Relaxed structures from a DFT study of interstitial O near the interface of amorphous Al2O3 on amorphous InGaZnO4

They can include metastable forms and reference structures, such as a clean host or a free molecule. Learned potentials proposed many of the starting structures, and made any amorphous part.

A periodic cell (Al52Ga20In20O159Zn20, charge +1, net moment 1 μB), relaxed in r2SCAN:
271
Lattice="11 0 0 0 11 0 0 0 25.6374" pbc="T T T"
O 7.571 9.473 0.211
Ga 8.299 3.739 0.274
O 0.285 9.923 0.252
In 2.574 3.95 0.461
Zn 6.951 0.249 0.65
Zn 3.555 0.523 0.656
O 5.705 7.186 0.664
Ga 5.698 5.3 1.037
O 8.965 5.335 1.021
In 9.408 9.087 1.034
In 10.942 6.149 1.14
In 3.569 7.495 1.085
O 1.384 7.715 1.144
O 5.866 3.233 1.158
O 3.85 5.359 1.343
O 3.12 2.214 1.608
O 9.067 2.675 1.603
Zn 10.968 2.91 1.618
O 3.325 9.797 1.569
O 0.408 0.993 1.737
Zn 1.45 9.626 1.867
O 0.908 4.488 2.168
O 5.809 0.271 2.322
O 8.773 10.614 2.429
Ga 5.77 2.098 2.528
O 9.607 7.543 2.536
Zn 8.416 5.811 2.846
O 6.378 5.563 2.862
Ga 10.347 0.314 3.055
O 4.254 7.678 3.105
Ga 2.824 2.048 3.389
Zn 8.822 2.879 3.497
O 0.362 9.745 3.509
In 4.227 9.877 3.459
O 7.131 2.057 3.805
Zn 4.901 4.699 3.838
O 1.016 6.734 3.752
O 4.593 2.702 3.871
Ga 1.265 4.883 3.959
Ga 10.689 8.002 3.986
O 2.89 0.392 4.097
In 7.349 10.862 4.083
O 9.343 4.593 4.153
O 1.621 3.012 4.335
Zn 2.834 7.142 4.316
In 5.975 7.324 4.322
O 5.962 9.384 4.448
O 10.069 1.464 4.473
O 3.171 5.192 4.533
O 7.83 6.934 5.107
O 2.855 8.925 5.064
Zn 1.562 10.352 5.053
Ga 5.781 2.362 5.405
O 6.389 4.157 5.369
O 8.712 9.994 5.435
Zn 0.154 2.831 5.65
O 10.553 8.049 5.788
O 6.56 0.809 5.919
O 0.76 4.847 5.878
In 8.372 5.064 5.893
O 4.84 6.998 6.108
In 2.738 4.067 6.33
In 9.704 0.469 6.441
O 4.278 2.496 6.609
Zn 0.28 6.501 6.72
In 8.624 8.237 6.668
O 0.672 10.677 6.722
In 3.686 8.517 6.904
O 1.557 2.447 7.14
O 9.762 2.534 7.055
Zn 2.948 1.125 7.406
O 9.386 6.204 7.414
O 4.085 10.522 7.439
O 6.203 4.434 7.492
O 1.69 7.68 7.577
In 6.302 10.786 7.692
O 7.564 4.29 7.806
Zn 5.096 6.136 7.774
O 6.966 8.749 7.847
Ga 0.721 9.268 7.906
O 3.736 4.745 7.982
O 8.422 0.265 8.142
Ga 4.851 3.204 8.305
O 6.155 1.851 8.574
In 8.205 2.357 8.591
O 10.039 8.938 8.635
In 0.29 2.915 8.779
O 4.167 8.318 8.99
Zn 8.754 5.471 9.138
O 3.283 1.093 9.434
O 1.86 9.649 9.381
Ga 3.82 10.188 9.405
Zn 2.223 7.533 9.549
O 10.896 1.018 9.559
O 9.474 3.732 9.63
O 5.804 6.114 9.557
In 6.292 8.166 9.761
O 5.694 10.374 9.852
O 1.742 3.728 9.96
In 9.312 10.816 10.017
O 4.733 3.389 10.168
Ga 10.016 7.816 10.174
Zn 1.526 0.336 10.265
O 0.465 6.746 10.298
O 8.326 7.007 10.257
Zn 6.041 1.329 10.498
O 8.059 1.438 10.613
Ga 4.608 5.178 10.729
O 3.176 6.471 10.838
Ga 3.052 2.684 10.868
O 9.806 9.297 11.316
In 1.346 5.173 11.533
O 2.137 1.34 11.747
In 9.189 2.796 11.778
O 3.411 9.423 11.794
Zn 7.504 6.247 12.01
Ga 4.223 7.543 12.034
O 5.902 8.502 11.973
O 3.234 4.152 12.107
O 5.213 1.259 12.215
O 5.423 5.972 12.245
O 10.903 3.78 12.259
O 8.054 4.475 12.361
Zn 5.052 10.359 12.388
O 10.137 1.077 12.79
Ga 0.954 1.266 13.102
Ga 9.822 8.877 13.118
O 8.301 7.725 13.211
O 0.588 8.244 13.344
Ga 2.314 9.174 13.326
O 3.238 7.44 13.544
Zn 4.295 4.787 13.565
Ga 5.954 2.009 13.69
O 0.974 5.517 13.658
O 7.816 2.174 13.778
Ga 6.708 8.437 13.785
Al 0.096 4.036 14.043
O 1.498 10.737 13.965
O 5.879 3.795 14.051
Al 7.744 4.058 14.056
O 6.281 10.206 14.057
O 1.064 2.587 14.31
Al 0.768 6.962 14.571
O 9.509 9.899 14.587
In 9.315 1.023 14.8
O 9.465 3.915 14.81
O 7.453 5.589 15.019
O 3.187 9.301 15.113
O 5.766 7.634 15.239
O 4.132 5.733 15.334
O 5.323 1.442 15.377
Al 3.669 7.564 15.356
O 10.257 7.196 15.461
Al 1.986 10.444 15.701
Al 6.194 10.93 15.676
O 3.096 3.446 15.807
Al 5.835 5.732 15.849
O 1.997 6.841 15.792
Al 8.711 6.453 15.963
Al 9.892 8.924 16.027
Al 1.421 2.552 16.075
O 0.677 4.293 16.116
Al 2.449 5.091 16.09
O 7.839 0.299 16.224
O 2.258 1.031 16.309
O 10.54 1.901 16.398
Al 4.615 2.781 16.402
O 8.263 8.19 16.361
O 0.496 9.643 16.386
Al 9.836 3.598 16.645
O 5.752 4.126 16.774
O 5.572 9.749 16.807
Al 6.583 8.229 16.948
O 8.084 2.822 17.201
O 8.939 5.165 17.176
O 3.978 7.683 17.297
O 6.634 6.408 17.39
Al 7.295 4.339 17.612
O 2.744 10.179 17.683
Al 7.913 1.17 17.766
Al 4.214 9.328 17.846
O 4.303 1.96 17.92
O 2.545 5.229 17.86
Al 2.644 1.079 18.145
O 1.541 2.599 18.059
Al 0.994 9.59 18.108
Al 2.752 6.895 18.338
O 10.316 3.52 18.487
O 6.498 0.558 18.641
Al 1.165 4.329 18.625
O 1.395 7.961 18.595
O 10.208 9.102 18.587
O 9.342 0.83 18.744
Al 10.9 1.813 18.674
O 6.802 8.528 18.722
O 0.887 0.226 18.833
O 0.125 5.762 18.881
Al 9.469 5.055 19.218
Al 7.226 6.802 19.151
O 7.489 4.742 19.326
Al 10.705 7.448 19.296
O 8.958 6.838 19.358
Al 5.128 1.533 19.462
O 4.574 9.359 19.628
Al 9.486 10.319 19.658
Al 6.401 9.99 19.79
O 3.352 0.904 19.881
O 3.484 6.756 19.947
O 1.889 4.262 20.336
O 5.997 2.817 20.446
O 5.973 6.405 20.353
O 0.456 1.932 20.458
O 8.003 10.217 20.523
Al 0.986 0.213 20.724
Al 4.863 7.777 20.745
Al 6.17 4.636 20.771
O 2.08 9.773 20.849
O 5.578 0.367 20.876
O 9.796 4.707 20.945
Al 3.772 10.488 20.942
O 0.118 7.482 21.023
Al 2.967 5.489 21.051
O 10.455 10.385 21.087
Al 1.32 3.019 21.471
O 6.217 8.795 21.464
O 4.396 4.589 21.627
Al 6.606 1.669 21.803
Al 0.079 5.785 21.823
Al 1.68 8.182 21.774
O 3.629 8.257 22.01
Al 7.608 9.628 22.14
O 8.274 2.34 22.231
O 1.851 6.291 22.16
O 7.203 4.859 22.288
Al 8.88 4.188 22.376
O 1.009 0.483 22.538
O 2.711 2.464 22.489
O 0.47 3.993 22.639
O 3.879 10.943 22.756
Al 4.158 3.382 22.9
Al 10.623 10.248 22.872
O 7.005 0.113 23.018
O 9.075 9.081 22.992
O 5.623 2.407 23.117
O 9.804 5.935 23.102
Al 2.482 0.866 23.302
O 0.787 8.873 23.282
O 5.037 6.447 23.621
Al 4.146 7.911 23.638
Al 6.591 5.763 23.689
Al 5.36 10.831 23.735
Al 8.702 1.705 23.848
Al 9.288 7.463 23.756
O 10.006 0.532 24.19
O 9.322 3.531 24.186
O 7.589 7.165 24.189
Al 0.101 3.951 24.321
O 5.357 9.129 24.255
O 4.072 3.493 24.67
O 2.833 8.034 24.778
O 2.151 0.547 24.962
Al 5.719 2.651 24.999
Al 1.055 8.407 25.015
O 6.694 4.605 25.074
O 5.204 0.819 25.221
O 7.51 1.955 25.167
O 1.005 5.163 25.205
O 10.276 7.674 25.225
Al 6.555 8.214 25.192
O 0.593 2.594 25.341
Al 0.448 0.755 25.498

A periodic cell (Al52Ga20In20O159Zn20, charge +2), relaxed in r2SCAN:
271
Lattice="11 0 0 0 11 0 0 0 25.6374" pbc="T T T"
O 7.583 9.464 0.233
Ga 8.309 3.682 0.306
O 0.319 9.907 0.277
In 2.546 3.873 0.462
O 5.668 7.166 0.6
Zn 6.968 0.238 0.694
Zn 3.578 0.479 0.692
Ga 5.783 5.294 0.95
O 9.023 5.271 1.025
In 3.587 7.484 1.11
In 9.427 9.083 1.052
O 5.917 3.199 1.167
In 10.974 6.132 1.163
O 1.418 7.693 1.155
O 3.912 5.254 1.403
O 3.087 2.164 1.617
O 3.385 9.751 1.63
O 9.012 2.639 1.697
Zn 10.917 2.896 1.659
O 0.408 0.985 1.764
Zn 1.49 9.606 1.883
O 0.93 4.447 2.178
O 5.895 0.306 2.386
O 9.61 7.528 2.525
O 8.809 10.587 2.474
Ga 5.873 2.136 2.605
O 6.431 5.561 2.738
Zn 8.466 5.768 2.859
Ga 10.372 0.301 3.102
O 4.255 7.519 3.135
Zn 4.482 4.767 3.273
Ga 2.801 1.975 3.401
O 0.391 9.717 3.518
In 4.312 9.761 3.527
Zn 8.802 2.872 3.61
O 0.953 6.712 3.727
O 4.55 2.751 3.816
O 7.098 2.11 4.012
Ga 1.196 4.861 3.991
Ga 10.646 7.988 4.002
O 2.953 0.317 4.118
In 7.361 10.802 4.107
O 9.47 4.581 4.177
Zn 2.759 7.131 4.299
O 6.118 9.159 4.274
O 1.631 2.98 4.372
In 6.046 7.085 4.385
O 10.101 1.467 4.505
O 3.098 5.196 4.535
O 6.532 4.712 5.008
Zn 1.627 10.187 5.029
O 8.028 6.936 5.097
O 2.985 8.826 5.148
Ga 5.496 2.166 5.419
O 8.757 10.091 5.52
Zn 0.144 2.895 5.675
O 6.222 0.564 5.8
O 10.665 8.153 5.814
O 5.711 4.054 5.868
O 0.794 4.9 5.919
In 8.624 5.075 6.003
In 2.785 4.026 6.319
O 5.053 6.8 6.251
In 9.766 0.58 6.507
O 4.003 2.239 6.569
In 8.682 8.289 6.672
O 0.835 10.767 6.725
Zn 0.367 6.573 6.759
O 9.634 2.72 6.972
In 3.865 8.283 6.992
Zn 2.622 0.895 7.168
O 1.435 2.555 7.211
O 4.052 10.363 7.396
Zn 5.614 5.416 7.527
O 9.515 6.334 7.503
O 1.758 7.71 7.636
O 7.437 4.535 7.678
In 6.279 10.807 7.702
O 7.028 8.817 7.873
Ga 0.792 9.309 7.898
O 3.93 4.473 8.025
O 8.354 0.471 8.094
In 8.02 2.61 8.481
Ga 4.321 2.693 8.549
O 6.02 1.914 8.569
O 10.073 9.072 8.593
In 0.192 3.097 8.814
Zn 8.512 5.539 9.057
O 4.175 8.305 9.131
O 3.259 1.179 9.151
Ga 3.813 10.203 9.304
O 10.87 1.117 9.432
O 5.91 6.058 9.358
O 1.889 9.762 9.385
O 9.367 3.825 9.639
Zn 2.224 7.608 9.621
In 6.284 8.147 9.714
O 5.644 10.431 9.836
O 1.65 3.882 10.05
In 9.276 10.95 9.959
Zn 1.542 0.534 10.103
Ga 9.964 7.923 10.121
O 8.291 7.087 10.239
O 4.512 3.386 10.385
Ga 4.654 5.246 10.43
O 0.457 6.933 10.368
Zn 6.042 1.317 10.534
O 7.998 1.539 10.549
O 3.167 6.389 10.795
Ga 2.857 2.965 11.202
O 9.726 9.399 11.271
In 1.194 5.341 11.604
O 2.114 1.378 11.689
In 9.125 2.827 11.748
O 3.383 9.375 11.809
Zn 7.533 6.309 12.002
Ga 4.204 7.522 11.979
O 5.89 8.471 11.954
O 5.41 5.92 12.063
O 5.177 1.239 12.232
O 10.867 3.739 12.265
O 8.085 4.551 12.39
Zn 5.005 10.338 12.386
O 2.848 4.222 12.527
O 10.096 1.076 12.737
Ga 0.913 1.238 13.057
Ga 9.794 8.963 13.075
O 8.298 7.772 13.205
Ga 2.285 9.137 13.316
O 0.54 8.288 13.379
Zn 4.326 4.896 13.475
O 3.242 7.371 13.507
O 0.623 5.62 13.636
Ga 5.914 2.038 13.675
O 7.775 2.195 13.722
Ga 6.692 8.453 13.782
O 1.514 10.747 13.927
O 5.865 3.844 14.008
Al 0.047 4.021 14.074
Al 7.734 4.077 14.063
O 6.241 10.208 14.053
O 1.002 2.542 14.298
Al 0.658 7.008 14.627
O 9.486 9.951 14.572
In 9.283 1.074 14.776
O 9.417 3.825 14.833
O 7.458 5.603 15.029
O 3.13 9.256 15.092
O 5.739 7.629 15.225
O 4.127 5.719 15.343
Al 3.647 7.533 15.329
O 5.315 1.468 15.367
O 10.207 7.247 15.578
O 1.973 6.802 15.74
Al 1.958 10.444 15.669
Al 6.172 10.943 15.667
O 3.072 3.426 15.822
Al 5.828 5.724 15.84
Al 8.65 6.502 16.039
Al 9.835 8.986 16.031
Al 1.41 2.536 16.064
O 0.659 4.28 16.054
Al 2.441 5.072 16.08
O 7.818 0.321 16.211
O 2.252 1.017 16.302
O 10.533 1.889 16.416
Al 4.596 2.78 16.41
O 8.197 8.261 16.351
O 0.466 9.671 16.375
Al 9.816 3.583 16.657
O 5.751 4.12 16.766
O 5.533 9.765 16.8
Al 6.529 8.243 16.941
O 8.081 2.814 17.225
O 8.935 5.159 17.189
O 3.962 7.676 17.291
O 6.658 6.412 17.371
Al 7.288 4.329 17.616
O 2.726 10.171 17.684
Al 7.903 1.158 17.77
O 4.299 1.95 17.924
O 2.511 5.224 17.852
Al 4.191 9.322 17.853
Al 2.638 1.068 18.141
O 1.534 2.59 18.055
Al 0.979 9.59 18.09
Al 2.74 6.886 18.337
O 10.321 3.52 18.491
O 6.492 0.544 18.648
O 1.377 7.954 18.574
O 10.196 9.102 18.587
Al 10.896 1.801 18.672
Al 1.168 4.307 18.653
O 6.765 8.518 18.719
O 0.878 0.216 18.84
O 9.334 0.825 18.75
O 0.128 5.748 18.93
Al 7.213 6.802 19.149
Al 9.456 5.044 19.225
O 7.48 4.742 19.327
O 8.954 6.836 19.349
Al 10.7 7.45 19.282
Al 5.124 1.525 19.466
O 4.56 9.352 19.637
Al 9.487 10.318 19.667
Al 6.393 9.981 19.795
O 3.343 0.901 19.886
O 3.473 6.742 19.945
O 1.899 4.237 20.349
O 5.963 6.394 20.352
O 0.455 1.924 20.463
O 5.997 2.805 20.454
O 8.001 10.196 20.523
Al 0.988 0.203 20.728
Al 4.856 7.77 20.745
Al 6.169 4.624 20.773
O 5.572 0.358 20.883
O 2.086 9.763 20.861
Al 3.772 10.492 20.946
O 9.78 4.697 20.954
O 0.122 7.472 21.02
Al 2.973 5.472 21.052
O 10.459 10.37 21.097
Al 1.326 2.995 21.491
O 6.213 8.782 21.466
O 4.396 4.574 21.641
Al 6.606 1.652 21.809
Al 0.066 5.758 21.83
Al 1.694 8.184 21.787
O 3.625 8.222 22.024
O 1.833 6.281 22.142
Al 7.612 9.609 22.142
O 8.278 2.316 22.236
O 7.212 4.84 22.28
Al 8.877 4.146 22.384
O 1.017 0.476 22.545
O 2.716 2.456 22.519
O 0.464 3.978 22.646
O 3.882 10.926 22.766
Al 4.168 3.371 22.923
Al 10.631 10.237 22.884
O 7.015 0.098 23.02
O 9.083 9.065 22.997
O 5.625 2.38 23.134
O 9.816 5.925 23.118
Al 2.489 0.85 23.32
O 0.798 8.859 23.291
O 5.05 6.417 23.607
Al 4.164 7.888 23.647
Al 6.615 5.756 23.673
Al 5.369 10.819 23.74
Al 9.305 7.453 23.776
Al 8.71 1.674 23.852
O 10.02 0.508 24.208
O 9.325 3.503 24.192
O 7.601 7.155 24.2
O 5.373 9.114 24.246
Al 0.095 3.946 24.335
O 4.091 3.482 24.699
O 2.852 8.008 24.791
O 2.168 0.543 24.987
Al 5.727 2.603 25.02
Al 1.072 8.389 25.028
O 6.728 4.588 25.054
O 5.216 0.784 25.243
O 7.528 1.927 25.178
O 1.034 5.145 25.21
O 10.297 7.664 25.241
Al 6.573 8.22 25.189
O 0.579 2.588 25.372
Al 0.463 0.743 25.529

A periodic cell (Al52Ga20In20O159Zn20, charge +2), relaxed in r2SCAN:
271
Lattice="11 0 0 0 11 0 0 0 25.6374" pbc="T T T"
O 7.565 9.44 0.226
Ga 8.324 3.712 0.334
O 0.315 9.887 0.268
In 2.555 3.868 0.467
Zn 6.937 0.209 0.658
Zn 3.592 0.433 0.688
O 5.703 7.135 0.688
Ga 5.796 5.26 1.038
In 9.418 9.063 1.024
O 8.958 5.311 1.128
In 3.575 7.441 1.106
O 5.854 3.18 1.151
In 10.948 6.107 1.163
O 1.395 7.663 1.16
O 3.907 5.233 1.428
O 3.093 2.133 1.617
O 3.352 9.704 1.615
O 9.073 2.686 1.716
Zn 10.966 2.885 1.653
O 0.422 0.969 1.768
Zn 1.468 9.575 1.877
O 0.957 4.444 2.159
O 5.728 0.201 2.301
O 8.823 10.559 2.431
Ga 5.751 2.038 2.517
O 9.597 7.553 2.542
O 6.378 5.401 2.897
Zn 8.495 5.813 3.001
Ga 10.358 0.3 3.093
O 4.23 7.492 3.131
Zn 4.414 4.711 3.313
Ga 2.737 1.941 3.388
O 0.402 9.729 3.527
In 4.3 9.725 3.498
O 7.198 1.864 3.632
Zn 8.742 2.928 3.633
O 0.919 6.678 3.743
O 4.521 2.687 3.806
Ga 0.976 4.812 4.019
Ga 10.668 8.007 3.984
In 7.365 10.75 4.036
O 2.962 0.302 4.139
O 9.73 4.52 4.148
O 1.556 2.95 4.345
Zn 2.735 7.064 4.289
In 6.041 7.052 4.317
O 6.123 9.117 4.259
O 10.059 1.427 4.526
O 3.038 5.144 4.569
O 8.022 6.686 5.045
Zn 1.647 10.161 5.044
O 2.986 8.777 5.133
Ga 5.351 2.098 5.414
O 7.548 3.409 5.527
O 6.249 3.801 5.501
O 8.703 10.03 5.505
O 6.256 0.593 5.723
Zn 0.203 2.746 5.711
O 10.637 8.143 5.793
O 0.73 4.907 5.995
In 8.943 4.99 6.099
O 5.087 6.736 6.18
In 2.739 4.083 6.375
In 9.732 0.522 6.482
O 3.964 2.27 6.577
In 8.648 8.2 6.598
O 0.834 10.774 6.72
Zn 0.427 6.64 6.793
O 9.72 2.744 7.026
In 3.928 8.267 6.951
Zn 2.629 0.897 7.187
O 1.474 2.562 7.251
O 4.096 10.367 7.335
Zn 5.745 5.449 7.485
O 9.572 6.385 7.555
O 1.795 7.76 7.638
In 6.332 10.804 7.629
O 7.494 4.595 7.72
O 7.024 8.783 7.798
O 4.063 4.496 7.938
Ga 0.821 9.353 7.938
O 8.379 0.484 8.079
O 6.051 1.913 8.534
In 8.037 2.638 8.468
Ga 4.371 2.724 8.539
O 10.114 9.124 8.636
In 0.207 3.106 8.845
O 3.323 1.18 9.138
Zn 8.523 5.569 9.118
O 4.221 8.315 9.08
Ga 3.875 10.218 9.243
O 5.975 6.092 9.36
O 1.956 9.792 9.386
O 10.932 1.124 9.467
Zn 2.277 7.639 9.622
O 9.381 3.838 9.658
In 6.328 8.177 9.705
O 5.714 10.42 9.767
O 1.685 3.933 10.026
In 9.328 10.966 9.962
Zn 1.615 0.55 10.129
Ga 10.007 7.959 10.146
O 8.327 7.138 10.262
O 4.532 3.428 10.359
Ga 4.717 5.283 10.427
O 0.506 6.97 10.378
Zn 6.091 1.281 10.507
O 8.035 1.545 10.531
O 3.223 6.419 10.78
Ga 2.88 3.019 11.191
O 9.761 9.428 11.299
In 1.214 5.369 11.612
O 2.16 1.427 11.699
In 9.148 2.841 11.752
O 3.404 9.385 11.818
Zn 7.563 6.334 12.023
Ga 4.238 7.54 11.989
O 5.914 8.502 11.953
O 5.448 5.944 12.072
O 5.221 1.243 12.203
O 10.906 3.744 12.258
O 8.115 4.569 12.392
Zn 5.001 10.355 12.42
O 2.865 4.264 12.521
O 10.12 1.092 12.741
Ga 0.938 1.266 13.053
Ga 9.813 8.991 13.101
O 8.319 7.795 13.223
Ga 2.298 9.14 13.317
O 0.554 8.301 13.398
Zn 4.347 4.917 13.477
O 3.261 7.375 13.506
O 0.617 5.638 13.642
Ga 5.935 2.048 13.66
O 7.795 2.206 13.712
Ga 6.71 8.472 13.787
O 1.54 10.766 13.911
O 5.883 3.854 13.997
Al 0.063 4.03 14.071
Al 7.752 4.088 14.06
O 6.25 10.224 14.06
O 1.013 2.553 14.309
Al 0.662 7.019 14.645
O 9.504 9.97 14.601
In 9.306 1.094 14.782
O 9.434 3.822 14.835
O 7.476 5.614 15.028
O 3.146 9.266 15.089
O 5.751 7.642 15.224
O 4.143 5.729 15.346
Al 3.662 7.543 15.329
O 5.325 1.482 15.352
O 10.221 7.263 15.607
O 1.99 6.811 15.743
Al 1.975 10.461 15.655
Al 6.183 10.961 15.671
O 3.085 3.437 15.822
Al 5.844 5.735 15.839
Al 8.658 6.518 16.049
Al 1.422 2.545 16.068
O 0.671 4.292 16.065
Al 2.456 5.081 16.083
Al 9.849 9.003 16.069
O 7.827 0.342 16.211
O 2.271 1.028 16.299
O 10.549 1.895 16.44
Al 4.61 2.79 16.402
O 8.202 8.276 16.356
O 0.494 9.683 16.368
Al 9.832 3.592 16.662
O 5.766 4.129 16.759
O 5.545 9.779 16.802
Al 6.536 8.254 16.943
O 8.093 2.824 17.234
O 8.944 5.166 17.192
O 3.974 7.688 17.293
O 6.669 6.422 17.369
Al 7.297 4.336 17.618
O 2.747 10.187 17.689
Al 7.914 1.168 17.774
O 4.32 1.961 17.919
O 2.524 5.232 17.855
Al 4.206 9.332 17.857
Al 2.657 1.08 18.137
O 1.55 2.596 18.057
Al 1.002 9.601 18.08
Al 2.75 6.896 18.335
O 10.335 3.528 18.494
Al 1.173 4.314 18.648
O 1.388 7.967 18.572
O 10.197 9.109 18.55
O 6.504 0.551 18.651
Al 10.905 1.803 18.656
O 6.764 8.524 18.724
O 0.887 0.217 18.838
O 9.341 0.827 18.753
O 0.136 5.76 18.919
Al 9.465 5.055 19.216
Al 7.218 6.806 19.152
O 7.483 4.758 19.328
O 8.96 6.849 19.342
Al 10.708 7.459 19.271
Al 5.141 1.539 19.466
O 4.567 9.361 19.644
Al 9.494 10.314 19.658
Al 6.4 9.991 19.798
O 3.358 0.918 19.881
O 3.477 6.75 19.944
O 1.895 4.241 20.349
O 5.971 6.404 20.362
O 0.458 1.92 20.458
O 6.015 2.815 20.46
O 8.011 10.19 20.523
Al 0.99 0.201 20.725
Al 4.858 7.777 20.749
Al 6.177 4.634 20.783
O 5.584 0.371 20.884
O 9.779 4.706 20.944
O 2.101 9.769 20.866
Al 3.782 10.512 20.937
Al 2.971 5.477 21.048
O 0.128 7.481 21.01
O 10.468 10.354 21.089
Al 1.322 2.994 21.484
O 6.208 8.793 21.481
O 4.397 4.583 21.639
Al 6.616 1.663 21.823
Al 0.063 5.767 21.815
Al 1.699 8.182 21.784
O 3.624 8.195 22.035
O 1.826 6.272 22.143
Al 7.615 9.612 22.143
O 8.291 2.325 22.267
O 7.214 4.842 22.299
Al 8.894 4.168 22.393
O 1.014 0.472 22.547
O 2.713 2.454 22.514
O 0.437 3.96 22.639
O 3.885 10.921 22.758
Al 4.164 3.377 22.917
Al 10.635 10.231 22.881
O 7.006 0.091 23.026
O 9.083 9.063 22.999
O 5.637 2.409 23.134
O 9.801 5.923 23.099
Al 2.491 0.845 23.317
O 0.8 8.851 23.292
Al 6.613 5.734 23.706
O 5.049 6.396 23.667
Al 4.153 7.857 23.656
Al 5.364 10.782 23.734
Al 9.29 7.446 23.767
Al 8.723 1.689 23.884
O 10.024 0.506 24.216
O 9.333 3.516 24.236
O 7.596 7.142 24.212
Al 0.114 3.917 24.334
O 5.35 9.086 24.276
O 4.078 3.479 24.69
O 2.838 7.965 24.797
O 2.18 0.512 24.983
Al 5.724 2.608 25.01
Al 1.064 8.363 25.025
O 6.742 4.581 25.098
O 5.211 0.78 25.215
O 7.535 1.921 25.211
O 1.02 5.133 25.208
O 10.287 7.64 25.232
Al 6.551 8.178 25.215
O 0.61 2.563 25.363
Al 0.476 0.72 25.523
